Relaxed structures: CaFI on Bi2Se3

In the stack, the two sheets are strained by up to about 3% to share a cell.

The stack (Bi24Ca22F22I22Se36), relaxed in r2SCAN+rVV10:
126
Lattice="12.5 0 0 -3.9548 14.0917 0 0 0 30.4603" pbc="T T F"
Se 0.013 0.02 6.99
Se 4.18 0.021 6.99
Se 8.347 0.022 6.99
Se 2.149 3.543 6.991
Se 6.318 3.543 6.991
Se 10.483 3.544 6.99
Se 0.118 7.067 6.99
Se 4.284 7.066 6.991
Se 8.452 7.067 6.99
Se -1.911 10.59 6.991
Se 2.254 10.591 6.99
Se 6.42 10.589 6.992
Bi 2.103 1.177 8.555
Bi 6.267 1.177 8.554
Bi 10.434 1.176 8.553
Bi 0.071 4.7 8.555
Bi 4.238 4.7 8.556
Bi 8.403 4.7 8.555
Bi -1.959 8.222 8.556
Bi 2.208 8.222 8.555
Bi 6.376 8.223 8.556
Bi 0.178 11.745 8.555
Bi 4.344 11.744 8.555
Bi 8.513 11.746 8.555
Se 0.038 2.348 10.499
Se 4.203 2.345 10.501
Se 8.369 2.349 10.501
Se 2.176 5.876 10.499
Se 6.341 5.869 10.501
Se 10.506 5.876 10.501
Se 0.139 9.398 10.503
Se 4.307 9.397 10.502
Se 8.472 9.393 10.505
Se -1.894 12.913 10.503
Se 2.274 12.917 10.504
Se 6.444 12.918 10.505
Bi 2.138 3.519 12.444
Bi 6.301 3.521 12.448
Bi 10.464 3.52 12.434
Bi 0.105 7.046 12.445
Bi -3.953 14.088 12.449
Bi 4.374 14.087 12.441
Bi 4.274 7.044 12.454
Bi 8.438 7.045 12.455
Bi -1.924 10.568 12.46
Bi 2.242 10.568 12.452
Bi 6.41 10.566 12.458
Bi 0.21 14.089 12.452
Se 6.243 1.146 14.012
Se 2.084 1.163 14.02
Se 10.413 1.159 13.994
Se 0.068 4.676 13.991
Se 4.23 4.684 14.017
Se 8.392 4.663 14.01
Se -1.969 8.19 14.025
Se 2.206 8.195 14.014
Se 6.367 8.201 14.03
Se 0.157 11.717 14.028
Se 4.326 11.725 14.017
Se 8.495 11.727 14.03
I 7.169 2.103 17.635
I 3.382 3.363 17.627
I 8.349 5.951 17.638
I 4.575 7.212 17.617
I 0.802 8.499 17.632
I 9.543 9.782 17.624
I 5.785 11.055 17.627
I 2.015 12.344 17.618
I -1.758 13.611 17.626
I 10.936 0.803 17.662
I -0.391 4.652 17.666
Ca 4.674 0.809 19.284
Ca 0.908 2.091 19.29
Ca 9.637 3.373 19.291
Ca 5.87 4.656 19.284
Ca 2.102 5.936 19.286
Ca -1.669 7.219 19.287
Ca 7.065 8.498 19.283
Ca 3.296 9.778 19.283
Ca -0.475 11.06 19.283
Ca 8.261 12.337 19.286
Ca 4.49 13.62 19.287
F 0.313 0.169 20.546
F 6.56 0.17 20.545
F 2.792 1.451 20.545
F 9.04 1.452 20.545
F 5.272 2.732 20.541
F 1.506 4.014 20.543
F 7.753 4.016 20.545
F 3.985 5.293 20.543
F 10.233 5.295 20.545
F 0.217 6.578 20.547
F 6.465 6.576 20.542
F 2.698 7.856 20.541
F 8.948 7.858 20.548
F -1.07 9.14 20.543
F 5.18 9.137 20.544
F 1.412 10.419 20.543
F 7.662 10.417 20.543
F -2.357 11.7 20.547
F 3.893 11.7 20.541
F 0.125 12.98 20.541
F 6.373 12.978 20.546
F 11.523 2.732 20.55
Ca 10.925 0.809 21.802
Ca 7.156 2.093 21.803
Ca 3.388 3.371 21.803
Ca -0.38 4.655 21.801
Ca 8.352 5.935 21.803
Ca 4.583 7.216 21.803
Ca 0.813 8.497 21.803
Ca 9.545 9.778 21.803
Ca 5.778 11.059 21.803
Ca 2.009 12.339 21.803
Ca -1.76 13.622 21.804
I 4.676 0.811 23.454
I 0.907 2.092 23.455
I 9.638 3.373 23.455
I 5.869 4.654 23.454
I 2.101 5.935 23.455
I -1.668 7.216 23.455
I 7.064 8.497 23.455
I 3.296 9.778 23.454
I -0.473 11.06 23.455
I 8.258 12.34 23.455
I 4.489 13.621 23.455
